Relaxed surfaces of Ag3VO4 (I-42m)

Miller indices refer to the conventional cell with roughly a = 5.0 Å, c = 9.7 Å. A slab's termination, or an adsorbate's site, needn't be the most stable one. Unless it was free, the lattice is the bulk crystal's, which may come from another functional.

A (112) slab (12 Ag, 16 O and 4 V atoms), relaxed in r2SCAN with the first 12 atoms held:
32
Lattice="6.0356 0 0 0 7.0333 0 0 0 25.4354" pbc="T T F"
Ag 1.938 0 11.861
Ag 4.955 1.758 11.861
V 1.938 3.517 11.861
Ag 4.955 5.275 11.861
O 2.744 2.108 12.439
O 0.31 3.517 12.428
O 2.744 4.926 12.439
O 5.939 0 12.996
V 5.924 0 14.719
Ag 2.906 1.758 14.719
Ag 5.924 3.517 14.719
Ag 2.906 5.275 14.719
O 3.618 0 7.303
V 3.655 0 8.895
Ag 0.671 1.815 9.438
Ag 4.362 3.517 9.381
Ag 0.671 5.219 9.438
O 2.014 0 9.522
O 4.513 1.425 9.517
O 4.513 5.608 9.517
O 1.978 3.517 10.137
O 4.314 0 15.289
O 0.707 1.409 15.305
O 0.707 5.624 15.305
O 3.826 3.517 15.89
Ag 0.227 2.025 17.436
Ag 0.227 5.009 17.436
V 3.505 3.517 17.585
O 1.837 3.517 17.869
Ag 4.146 0 18.016
O 4.204 2.08 18.263
O 4.204 4.953 18.263

A (110) slab (9 Ag, 12 O and 3 V atoms), relaxed in r2SCAN with the first 10 atoms held:
24
Lattice="6.0356 0 0 -1.9376 5.7161 0 0 0 25.11" pbc="T T F"
Ag 3.018 0 10.797
Ag -0.969 2.858 10.797
O 5.229 0.578 11.146
V 0 0 12.555
O 1.627 0.567 12.555
Ag 2.049 2.858 12.555
O 4.083 3.993 12.555
O 5.229 0.578 13.964
Ag 3.018 0 14.313
Ag -0.969 2.858 14.313
O 1.359 3.394 7.515
Ag 0.674 5.252 7.967
O 1.674 1.057 8.999
V 1.979 2.78 8.962
O 3.654 3.113 9.012
Ag 4.166 5.2 9.25
O 1.241 3.421 10.404
O 1.241 3.421 14.706
Ag 4.166 5.2 15.86
O 1.674 1.057 16.111
V 1.979 2.78 16.148
O 3.654 3.113 16.098
Ag 0.674 5.252 17.143
O 1.359 3.394 17.595

A (213) slab (18 Ag, 24 O and 6 V atoms), relaxed in r2SCAN with the first 18 atoms held:
48
Lattice="6.0356 0 0 2.049 10.9303 0 0 0 26.345" pbc="T T F"
Ag 7.004 7.738 11.242
O 2.359 5.893 11.33
O 4.793 7.25 11.709
Ag 3.987 9.436 11.702
Ag 4.955 0.202 12.162
V 1.938 1.9 12.621
O 2.744 0.388 12.811
O 1.952 9.139 12.797
Ag 4.955 3.597 13.081
O 6.346 1.751 13.169
O 2.744 3.109 13.548
Ag 1.938 5.294 13.541
Ag 4.955 6.991 14.001
V 1.938 8.688 14.461
O 5.939 4.997 14.636
O 2.744 7.177 14.65
Ag 4.955 10.385 14.92
O 6.346 8.54 15.008
O 6.932 9.133 8.042
Ag 5.622 7.557 8.479
O 4.441 10.474 8.487
O 4.851 0.9 8.936
Ag 2.893 8.753 8.953
V 6.055 10.326 8.991
O 3.856 6.641 9.091
Ag 0.878 0.671 9.778
Ag 4.362 2.506 10.27
O 6.017 9.748 10.618
V 3.951 6.113 10.737
O 4.753 4.587 10.821
O 2.02 2.297 10.91
Ag 0.869 4.193 10.904
O 2.743 9.91 15.357
Ag 0.255 1.231 15.623
Ag 2.749 2.557 16.153
O 4.096 0.83 16.34
V 5.77 4.658 16.326
O 0.661 3.239 16.633
Ag 2.501 5.802 16.63
O 4.126 4.417 16.658
O 6.407 5.988 17.219
Ag 3.372 9.967 17.527
Ag 6.662 8.021 17.579
V 4.229 0.434 18.067
O 7.207 9.906 18.214
Ag 1.107 1.708 18.537
O 2.663 0.212 18.767
O 5.002 1.687 18.835

A (101) slab (18 Ag, 24 O and 6 V atoms), relaxed in r2SCAN with the first 18 atoms held:
48
Lattice="6.0356 0 0 -1.9376 9.0632 0 0 0 27.8676" pbc="T T F"
Ag 3.987 0.926 11.716
Ag 0 5.458 11.716
O 1.952 0.211 12.597
O 4.001 4.742 12.597
Ag 0.969 2.291 12.825
Ag 3.018 6.823 12.825
O 4.793 2.197 13.494
O 0.806 6.729 13.494
V 3.987 3.656 13.934
V 0 8.187 13.934
O 2.359 3.298 14.374
O -1.627 7.829 14.374
Ag 4.955 0.488 15.043
Ag 0.969 5.02 15.043
O 4.793 4.384 15.271
O 0.806 8.916 15.271
Ag 1.938 1.853 16.152
Ag 3.987 6.385 16.152
O 2.35 7.917 7.965
O 0.22 3.764 8.215
Ag -1.898 8.976 8.231
Ag 3.284 0.743 8.564
Ag 4.866 5.291 8.843
O 1.299 1.333 9.126
O 2.817 5.552 9.376
V 0.279 2.723 9.504
V 2.063 7.051 9.462
O 0.374 6.863 9.731
O 4.709 2.153 9.87
Ag 3.197 3.608 10.672
O 2.725 7.943 10.808
O 0.926 3.531 10.899
Ag -1.06 8.233 10.871
O -0.148 1.255 16.996
O 2.005 5.609 17.03
Ag 0.693 7.52 17.084
Ag 5.142 3.438 17.34
O 2.9 3.093 17.905
O -1.509 7.76 18.038
V 5.658 0.218 18.363
V 2.098 4.528 18.403
O 1.998 9.015 18.615
Ag -0.791 5.898 18.928
O 0.507 4.187 18.962
Ag 2.278 1.285 19.18
O 0.246 0.9 19.739
O 3.006 5.26 19.666
Ag 2.055 7.155 19.655
